Relaxed structures from a DFT study of Sn on Ru's site at the prismatic ⟨a⟩ edge dislocation in Ru (P63/mmc)

They can include metastable forms and reference structures, such as a clean host or a free molecule. Learned potentials proposed many of the starting structures, and made any amorphous part.

The defect in the dipole's cell (Ru647Sn), relaxed in PBEsol with the first 418 atoms held:
648
Lattice="36.5623 0 0 1.2785 27.9945 0 0 0 8.4954" pbc="T T T"
Ru 16.396 1.511 0.001
Ru 13.59 1.647 0.001
Ru 35.95 1.571 0.001
Ru 2.203 1.706 0.001
Ru 5.069 1.844 0.001
Ru 10.767 1.772 0.001
Ru 7.897 1.909 0.001
Ru 20.654 3.629 0.001
Ru 17.89 3.741 0.001
Ru 31.65 3.666 0.001
Ru 34.426 3.784 0.001
Ru 0.657 3.914 0.001
Ru 15.121 3.865 0.001
Ru 12.313 3.998 0.001
Ru 3.474 4.056 0.001
Ru 9.509 4.143 0.001
Ru 6.395 4.243 0.001
Ru 22.066 5.915 0.001
Ru 24.777 5.869 0.001
Ru 27.488 5.876 0.001
Ru 30.207 5.932 0.001
Ru 19.352 6 0.001
Ru 32.933 6.026 0.001
Ru 16.627 6.112 0.001
Ru 35.669 6.143 0.001
Ru 13.882 6.231 0.001
Ru 1.887 6.271 0.001
Ru 4.671 6.44 0
Ru 8.126 6.424 0.002
Ru 11.076 6.373 0.001
Ru 23.445 8.224 0.001
Ru 26.122 8.202 0.002
Ru 28.802 8.229 0.001
Ru 20.774 8.295 0.001
Ru 31.477 8.304 0.001
Ru 18.115 8.397 0.001
Ru 34.137 8.417 0.001
Ru 15.479 8.521 0.001
Ru 36.764 8.554 0.001
Ru 2.775 8.739 0.001
Ru 12.884 8.674 0.001
Ru 5.314 8.927 0
Ru 10.343 8.872 0.001
Ru 7.816 8.973 0
Ru 24.787 10.545 0.002
Ru 27.44 10.544 0.001
Ru 22.142 10.601 0.001
Ru 30.089 10.6 0.002
Ru 19.509 10.702 0.001
Ru 32.725 10.705 0.001
Ru 16.89 10.828 0.001
Ru 35.343 10.842 0.001
Ru 1.378 11.002 0.001
Ru 14.286 10.968 0.001
Ru 11.699 11.111 0
Ru 3.963 11.15 0
Ru 9.12 11.232 0
Ru 6.54 11.268 0
Ru 20.863 13.015 0.002
Ru 18.256 13.143 0.001
Ru 33.964 13.14 0.001
Ru 15.657 13.281 0.001
Ru 36.562 13.297 0.001
Ru 2.6 13.446 0.001
Ru 13.059 13.422 0.001
Ru 10.453 13.534 0
Ru 5.211 13.555 0
Ru 7.834 13.588 0
Ru 17.01 15.596 0.001
Ru 1.245 15.732 0.001
Ru 14.404 15.726 0.001
Ru 3.868 15.844 0.001
Ru 11.784 15.834 0.001
Ru 6.508 15.903 0
Ru 9.151 15.898 0
Ru 15.769 18.034 0.001
Ru 2.503 18.141 0.001
Ru 13.133 18.141 0.001
Ru 5.159 18.216 0.001
Ru 7.822 18.243 0
Ru 10.483 18.217 0.001
Ru 14.523 20.439 0.001
Ru 3.776 20.514 0.001
Ru 11.845 20.524 0.001
Ru 6.469 20.566 0.001
Ru 9.158 20.57 0.001
Ru 15.982 22.708 0.001
Ru 2.343 22.786 0.001
Ru 13.249 22.813 0.001
Ru 5.077 22.868 0.001
Ru 7.804 22.904 0.001
Ru 10.526 22.884 0.001
Ru 3.651 25.136 0.001
Ru 14.694 25.067 0.001
Ru 6.417 25.216 0.001
Ru 9.171 25.229 0.001
Ru 11.925 25.176 0.001
Ru 16.175 27.292 0.001
Ru 2.173 27.36 0.001
Ru 13.38 27.418 0.001
Ru 4.981 27.483 0.001
Ru 10.567 27.534 0.001
Ru 7.786 27.562 0.001
Ru 14.957 0.839 2.125
Ru 0.827 0.902 2.125
Ru 3.659 1.037 2.125
Ru 12.157 0.965 2.125
Ru 6.496 1.134 2.125
Ru 9.307 1.102 2.125
Ru 19.245 2.928 2.125
Ru 16.472 3.05 2.125
Ru 33.07 2.978 2.125
Ru 35.86 3.106 2.125
Ru 2.108 3.243 2.125
Ru 13.678 3.187 2.125
Ru 10.872 3.315 2.124
Ru 4.968 3.399 2.125
Ru 7.934 3.515 2.124
Ru 23.413 5.112 2.125
Ru 26.134 5.093 2.125
Ru 28.861 5.13 2.125
Ru 20.689 5.183 2.125
Ru 31.595 5.213 2.125
Ru 17.957 5.288 2.125
Ru 34.339 5.323 2.125
Ru 0.541 5.446 2.125
Ru 15.217 5.404 2.125
Ru 12.43 5.527 2.125
Ru 3.346 5.568 2.125
Ru 6.318 5.638 2.125
Ru 9.603 5.611 2.124
Ru 24.779 7.427 2.125
Ru 27.469 7.432 2.125
Ru 22.092 7.472 2.125
Ru 30.161 7.484 2.125
Ru 19.414 7.556 2.125
Ru 32.845 7.577 2.125
Ru 16.748 7.666 2.125
Ru 35.508 7.695 2.125
Ru 1.57 7.84 2.125
Ru 14.112 7.795 2.125
Ru 4.108 8.04 2.125
Ru 6.596 8.019 2.122
Ru 11.534 7.96 2.124
Ru 9.025 8.075 2.125
Ru 23.453 9.779 2.125
Ru 26.115 9.755 2.125
Ru 28.778 9.782 2.125
Ru 20.803 9.855 2.125
Ru 31.433 9.858 2.125
Ru 18.169 9.961 2.125
Ru 34.069 9.974 2.125
Ru 15.552 10.085 2.125
Ru 36.681 10.11 2.125
Ru 12.957 10.219 2.124
Ru 2.706 10.267 2.124
Ru 5.28 10.43 2.124
Ru 10.38 10.374 2.124
Ru 7.823 10.495 2.124
Ru 22.152 12.162 2.125
Ru 19.533 12.269 2.125
Ru 32.691 12.267 2.125
Ru 16.926 12.399 2.125
Ru 35.298 12.409 2.125
Ru 14.328 12.541 2.125
Ru 1.331 12.571 2.125
Ru 3.927 12.704 2.124
Ru 11.735 12.678 2.124
Ru 6.529 12.803 2.124
Ru 9.135 12.777 2.124
Ru 18.28 14.714 2.125
Ru 15.679 14.852 2.125
Ru 36.534 14.86 2.125
Ru 2.579 14.997 2.124
Ru 13.073 14.981 2.124
Ru 5.198 15.096 2.124
Ru 7.83 15.126 2.124
Ru 10.457 15.081 2.124
Ru 17.046 17.167 2.125
Ru 1.212 17.295 2.125
Ru 14.427 17.294 2.125
Ru 3.847 17.399 2.124
Ru 11.796 17.395 2.124
Ru 6.497 17.454 2.124
Ru 9.149 17.451 2.124
Ru 15.822 19.598 2.125
Ru 2.46 19.695 2.125
Ru 13.163 19.7 2.124
Ru 5.136 19.769 2.124
Ru 7.815 19.795 2.124
Ru 10.493 19.772 2.124
Ru 14.585 21.995 2.125
Ru 3.73 22.066 2.125
Ru 6.45 22.121 2.124
Ru 9.16 22.127 2.124
Ru 11.872 22.081 2.124
Ru 2.289 24.333 2.125
Ru 16.049 24.255 2.125
Ru 5.052 24.422 2.124
Ru 10.537 24.442 2.125
Ru 13.284 24.367 2.125
Ru 7.796 24.463 2.124
Ru 17.544 26.485 2.125
Ru 14.748 26.611 2.125
Ru 37.363 26.559 2.125
Ru 3.606 26.682 2.125
Ru 11.949 26.733 2.125
Ru 6.4 26.777 2.125
Ru 9.174 26.795 2.124
Ru 16.396 1.511 4.249
Ru 13.59 1.647 4.249
Ru 35.95 1.571 4.249
Ru 2.203 1.706 4.249
Ru 5.069 1.844 4.248
Ru 10.767 1.772 4.249
Ru 7.897 1.909 4.248
Ru 20.654 3.629 4.249
Ru 17.89 3.741 4.249
Ru 31.65 3.666 4.249
Ru 34.426 3.784 4.249
Ru 0.657 3.914 4.249
Ru 15.121 3.864 4.249
Ru 12.313 3.998 4.249
Ru 3.474 4.056 4.248
Ru 9.509 4.143 4.249
Ru 6.395 4.243 4.249
Ru 22.066 5.915 4.249
Ru 24.777 5.869 4.249
Ru 27.488 5.876 4.249
Ru 30.207 5.932 4.249
Ru 19.352 6 4.249
Ru 32.933 6.026 4.249
Ru 16.627 6.112 4.249
Ru 35.669 6.143 4.249
Ru 13.882 6.231 4.248
Ru 1.887 6.271 4.248
Ru 4.671 6.439 4.248
Ru 8.126 6.424 4.25
Ru 11.076 6.373 4.249
Ru 23.445 8.224 4.249
Ru 26.122 8.202 4.249
Ru 28.802 8.229 4.249
Ru 20.774 8.295 4.249
Ru 31.477 8.304 4.249
Ru 18.115 8.397 4.249
Ru 34.137 8.417 4.249
Ru 15.479 8.521 4.249
Ru 36.764 8.554 4.249
Ru 2.775 8.739 4.248
Ru 12.884 8.674 4.248
Ru 5.314 8.927 4.248
Ru 10.343 8.872 4.249
Ru 7.816 8.973 4.247
Ru 24.787 10.545 4.249
Ru 27.44 10.544 4.249
Ru 22.142 10.601 4.249
Ru 30.089 10.6 4.249
Ru 19.509 10.702 4.249
Ru 32.725 10.705 4.249
Ru 16.89 10.828 4.249
Ru 35.343 10.842 4.249
Ru 1.378 11.002 4.248
Ru 14.286 10.968 4.249
Ru 11.699 11.111 4.248
Ru 3.963 11.15 4.248
Ru 9.12 11.232 4.248
Ru 6.54 11.268 4.248
Ru 20.863 13.015 4.249
Ru 18.256 13.143 4.249
Ru 33.964 13.14 4.249
Ru 15.657 13.281 4.249
Ru 36.562 13.297 4.249
Ru 2.6 13.446 4.248
Ru 13.059 13.422 4.248
Ru 10.453 13.534 4.248
Ru 5.211 13.555 4.248
Ru 7.834 13.588 4.248
Ru 17.01 15.596 4.249
Ru 1.245 15.732 4.248
Ru 14.404 15.726 4.248
Ru 3.868 15.844 4.248
Ru 11.784 15.834 4.248
Ru 6.508 15.903 4.248
Ru 9.151 15.898 4.248
Ru 15.769 18.034 4.249
Ru 2.503 18.141 4.248
Ru 13.133 18.141 4.248
Ru 5.159 18.216 4.248
Ru 7.822 18.243 4.248
Ru 10.483 18.217 4.248
Ru 14.523 20.439 4.248
Ru 3.776 20.514 4.248
Ru 11.845 20.524 4.248
Ru 6.469 20.566 4.248
Ru 9.158 20.57 4.248
Ru 15.982 22.708 4.249
Ru 2.343 22.786 4.249
Ru 13.249 22.813 4.248
Ru 5.077 22.868 4.248
Ru 7.804 22.904 4.248
Ru 10.526 22.884 4.248
Ru 3.651 25.136 4.249
Ru 14.694 25.067 4.249
Ru 6.417 25.216 4.248
Ru 9.171 25.229 4.248
Ru 11.925 25.176 4.248
Ru 16.175 27.292 4.249
Ru 2.173 27.36 4.249
Ru 13.38 27.418 4.249
Ru 4.981 27.483 4.249
Ru 10.567 27.534 4.248
Ru 7.786 27.562 4.248
Ru 14.957 0.839 6.372
Ru 0.827 0.902 6.372
Ru 3.659 1.037 6.372
Ru 12.157 0.965 6.373
Ru 6.496 1.134 6.372
Ru 9.307 1.102 6.372
Ru 19.245 2.928 6.373
Ru 16.472 3.05 6.373
Ru 33.07 2.978 6.373
Ru 35.86 3.106 6.372
Ru 2.108 3.243 6.372
Ru 13.678 3.187 6.373
Ru 10.872 3.315 6.372
Ru 4.968 3.399 6.372
Ru 7.934 3.515 6.372
Ru 23.413 5.112 6.373
Ru 26.134 5.093 6.373
Ru 28.861 5.13 6.373
Ru 20.689 5.183 6.373
Ru 31.595 5.213 6.373
Ru 17.957 5.288 6.373
Ru 34.339 5.323 6.372
Ru 0.541 5.446 6.372
Ru 15.217 5.404 6.373
Ru 12.43 5.527 6.373
Ru 3.346 5.568 6.373
Ru 6.318 5.638 6.373
Ru 9.602 5.611 6.372
Ru 24.779 7.427 6.373
Ru 27.469 7.432 6.373
Ru 22.092 7.472 6.373
Ru 30.161 7.484 6.373
Ru 19.414 7.556 6.373
Ru 32.845 7.577 6.372
Ru 16.748 7.666 6.373
Ru 35.508 7.695 6.373
Ru 1.57 7.84 6.373
Ru 14.112 7.795 6.372
Ru 4.108 8.04 6.372
Ru 6.596 8.019 6.37
Ru 11.534 7.96 6.372
Ru 9.025 8.075 6.372
Ru 23.453 9.779 6.373
Ru 26.115 9.755 6.373
Ru 28.778 9.782 6.373
Ru 20.803 9.855 6.373
Ru 31.433 9.858 6.373
Ru 18.169 9.961 6.373
Ru 34.069 9.974 6.373
Ru 15.552 10.085 6.372
Ru 36.681 10.11 6.372
Ru 12.957 10.219 6.372
Ru 2.706 10.267 6.372
Ru 5.28 10.43 6.371
Ru 10.38 10.374 6.372
Ru 7.823 10.495 6.371
Ru 22.152 12.162 6.373
Ru 19.533 12.269 6.373
Ru 32.691 12.267 6.373
Ru 16.926 12.399 6.372
Ru 35.298 12.409 6.372
Ru 14.328 12.541 6.372
Ru 1.331 12.571 6.372
Ru 3.927 12.704 6.372
Ru 11.735 12.678 6.372
Ru 6.529 12.803 6.371
Ru 9.135 12.777 6.371
Ru 18.28 14.714 6.372
Ru 15.679 14.852 6.372
Ru 36.534 14.86 6.372
Ru 2.579 14.997 6.372
Ru 13.073 14.981 6.372
Ru 5.198 15.096 6.371
Ru 7.83 15.126 6.372
Ru 10.457 15.081 6.371
Ru 17.046 17.167 6.372
Ru 1.212 17.295 6.372
Ru 14.427 17.294 6.372
Ru 3.847 17.399 6.372
Ru 11.796 17.395 6.372
Ru 6.497 17.454 6.372
Ru 9.149 17.451 6.372
Ru 15.822 19.598 6.372
Ru 2.46 19.695 6.372
Ru 13.163 19.7 6.372
Ru 5.136 19.769 6.372
Ru 7.815 19.795 6.372
Ru 10.493 19.772 6.372
Ru 14.585 21.995 6.372
Ru 3.73 22.066 6.372
Ru 6.45 22.121 6.372
Ru 9.16 22.127 6.372
Ru 11.872 22.081 6.372
Ru 2.289 24.333 6.372
Ru 16.049 24.255 6.372
Ru 5.052 24.422 6.372
Ru 10.537 24.442 6.372
Ru 13.284 24.367 6.372
Ru 7.796 24.463 6.372
Ru 17.544 26.485 6.372
Ru 14.748 26.611 6.372
Ru 37.363 26.559 6.372
Ru 3.606 26.682 6.372
Ru 11.949 26.733 6.372
Ru 6.4 26.777 6.372
Ru 9.174 26.795 6.372
Ru 24.763 1.208 0.001
Ru 27.536 1.223 0.001
Ru 21.975 1.273 0.001
Ru 30.339 1.318 0.001
Ru 19.187 1.387 0.001
Ru 33.136 1.438 0.001
Ru 26.142 3.536 0.001
Ru 23.402 3.554 0.001
Ru 28.886 3.574 0.002
Ru 23.479 12.916 0.002
Ru 26.106 12.868 0.002
Ru 28.739 12.897 0.002
Ru 31.358 12.997 0.001
Ru 24.802 15.213 0.002
Ru 27.409 15.187 0.002
Ru 22.204 15.321 0.001
Ru 30.015 15.276 0.002
Ru 32.608 15.424 0.001
Ru 19.61 15.456 0.001
Ru 35.202 15.588 0.001
Ru 26.122 17.511 0.002
Ru 28.674 17.543 0.002
Ru 23.563 17.631 0.002
Ru 31.238 17.727 0.002
Ru 20.983 17.775 0.001
Ru 18.387 17.91 0.001
Ru 33.823 17.882 0.001
Ru 36.432 18.025 0.001
Ru 24.928 19.927 0.001
Ru 27.379 19.867 0.006
Ru 22.408 20.045 0.001
Ru 29.844 19.956 0
Ru 19.827 20.2 0.001
Ru 32.381 20.154 0.001
Ru 17.189 20.328 0.001
Ru 34.995 20.302 0.001
Ru 1.094 20.422 0.001
Ru 24.264 22.358 0.001
Sn 27.48 22.407 0
Ru 30.658 22.399 0.002
Ru 21.493 22.476 0.001
Ru 18.712 22.59 0.001
Ru 33.39 22.553 0.001
Ru 36.165 22.675 0.001
Ru 25.835 24.583 0.002
Ru 29.058 24.636 0.001
Ru 23.061 24.69 0.001
Ru 20.236 24.814 0.001
Ru 31.82 24.756 0.001
Ru 17.465 24.946 0.001
Ru 34.653 24.891 0.001
Ru 37.43 25.021 0.001
Ru 27.434 26.834 0.002
Ru 24.62 26.923 0.001
Ru 21.771 27.032 0.001
Ru 30.271 26.968 0.001
Ru 33.114 27.092 0.001
Ru 18.975 27.162 0.001
Ru 35.923 27.229 0.001
Ru 26.15 0.431 2.122
Ru 23.359 0.481 2.126
Ru 28.96 0.524 2.124
Ru 20.552 0.582 2.124
Ru 31.766 0.636 2.124
Ru 17.76 0.706 2.125
Ru 34.578 0.77 2.125
Ru 22.011 2.825 2.125
Ru 24.771 2.77 2.126
Ru 27.519 2.783 2.126
Ru 30.29 2.863 2.125
Ru 24.785 12.098 2.126
Ru 27.429 12.092 2.126
Ru 30.069 12.151 2.125
Ru 26.102 14.405 2.124
Ru 28.729 14.435 2.125
Ru 23.483 14.462 2.126
Ru 31.341 14.544 2.126
Ru 20.878 14.575 2.125
Ru 33.939 14.699 2.125
Ru 27.403 16.718 2.126
Ru 24.821 16.763 2.124
Ru 29.984 16.831 2.126
Ru 22.242 16.888 2.124
Ru 19.652 17.027 2.125
Ru 32.566 16.991 2.124
Ru 35.161 17.153 2.125
Ru 26.129 19.007 2.135
Ru 28.642 19.04 2.137
Ru 23.602 19.133 2.12
Ru 31.175 19.248 2.124
Ru 21.058 19.324 2.126
Ru 33.743 19.439 2.126
Ru 18.46 19.473 2.125
Ru 36.365 19.582 2.125
Ru 22.815 21.622 2.127
Ru 32.07 21.714 2.133
Ru 20.044 21.766 2.124
Ru 17.305 21.88 2.125
Ru 34.831 21.856 2.124
Ru 1.007 21.971 2.125
Ru 24.385 23.849 2.125
Ru 30.474 23.92 2.126
Ru 21.611 24.009 2.125
Ru 18.808 24.129 2.125
Ru 33.281 24.088 2.127
Ru 36.078 24.212 2.125
Ru 25.989 26.105 2.135
Ru 23.167 26.232 2.127
Ru 28.9 26.155 2.13
Ru 31.724 26.29 2.127
Ru 20.334 26.352 2.124
Ru 34.558 26.426 2.125
Ru 25.748 21.532 2.223
Ru 29.238 21.532 2.163
Ru 27.51 23.865 2.204
Ru 24.768 1.203 4.249
Ru 27.532 1.218 4.249
Ru 21.977 1.272 4.249
Ru 30.339 1.319 4.249
Ru 19.187 1.387 4.249
Ru 33.136 1.438 4.249
Ru 26.142 3.537 4.249
Ru 23.4 3.555 4.249
Ru 28.888 3.575 4.249
Ru 23.478 12.915 4.249
Ru 26.105 12.867 4.249
Ru 28.739 12.896 4.249
Ru 31.358 12.996 4.249
Ru 24.802 15.218 4.25
Ru 27.409 15.186 4.25
Ru 22.202 15.319 4.249
Ru 30.014 15.283 4.25
Ru 32.609 15.423 4.249
Ru 19.61 15.455 4.249
Ru 35.202 15.588 4.249
Ru 26.122 17.49 4.249
Ru 28.664 17.54 4.25
Ru 23.56 17.626 4.249
Ru 31.238 17.72 4.25
Ru 20.983 17.776 4.249
Ru 18.387 17.909 4.249
Ru 33.822 17.884 4.249
Ru 36.432 18.025 4.249
Ru 24.924 19.891 4.247
Ru 29.839 19.935 4.249
Ru 22.414 20.044 4.249
Ru 19.827 20.203 4.249
Ru 32.374 20.151 4.249
Ru 17.19 20.328 4.249
Ru 34.995 20.303 4.249
Ru 1.094 20.422 4.249
Ru 24.274 22.376 4.249
Ru 27.555 22.405 4.247
Ru 30.597 22.415 4.249
Ru 21.486 22.473 4.248
Ru 18.712 22.59 4.249
Ru 33.399 22.553 4.249
Ru 36.163 22.675 4.249
Ru 25.902 24.514 4.249
Ru 29.023 24.609 4.248
Ru 23.063 24.691 4.249
Ru 31.814 24.749 4.249
Ru 20.241 24.814 4.249
Ru 17.464 24.946 4.248
Ru 34.65 24.893 4.249
Ru 37.43 25.021 4.249
Ru 24.608 26.92 4.249
Ru 27.437 26.854 4.249
Ru 21.77 27.034 4.249
Ru 30.285 26.974 4.249
Ru 33.112 27.091 4.249
Ru 18.975 27.161 4.249
Ru 35.924 27.229 4.249
Ru 27.363 20.004 4.255
Ru 25.749 21.531 6.269
Ru 29.238 21.532 6.332
Ru 27.507 23.864 6.291
Ru 26.149 0.43 6.376
Ru 23.359 0.482 6.372
Ru 28.96 0.524 6.374
Ru 20.553 0.581 6.373
Ru 31.766 0.636 6.374
Ru 17.76 0.706 6.372
Ru 34.578 0.77 6.372
Ru 22.011 2.825 6.373
Ru 24.771 2.77 6.372
Ru 27.52 2.783 6.372
Ru 30.29 2.863 6.373
Ru 24.785 12.098 6.373
Ru 27.429 12.092 6.373
Ru 30.069 12.151 6.373
Ru 26.102 14.405 6.374
Ru 28.729 14.435 6.374
Ru 23.483 14.461 6.372
Ru 31.341 14.544 6.372
Ru 20.878 14.575 6.373
Ru 33.939 14.699 6.373
Ru 27.403 16.718 6.374
Ru 24.821 16.763 6.374
Ru 29.984 16.831 6.373
Ru 22.242 16.888 6.374
Ru 19.652 17.027 6.373
Ru 32.565 16.991 6.374
Ru 35.161 17.153 6.372
Ru 26.128 19.007 6.364
Ru 28.641 19.04 6.363
Ru 23.603 19.134 6.377
Ru 31.175 19.248 6.375
Ru 21.057 19.324 6.372
Ru 33.743 19.439 6.372
Ru 18.46 19.474 6.373
Ru 36.365 19.582 6.373
Ru 22.814 21.623 6.37
Ru 32.07 21.714 6.365
Ru 20.045 21.766 6.373
Ru 17.305 21.88 6.372
Ru 34.831 21.856 6.373
Ru 1.007 21.971 6.372
Ru 24.386 23.849 6.371
Ru 30.474 23.919 6.373
Ru 21.611 24.009 6.372
Ru 18.808 24.129 6.372
Ru 33.281 24.088 6.371
Ru 36.077 24.212 6.373
Ru 25.989 26.106 6.362
Ru 23.167 26.232 6.37
Ru 28.899 26.155 6.367
Ru 31.724 26.29 6.37
Ru 20.334 26.352 6.372
Ru 34.558 26.426 6.373
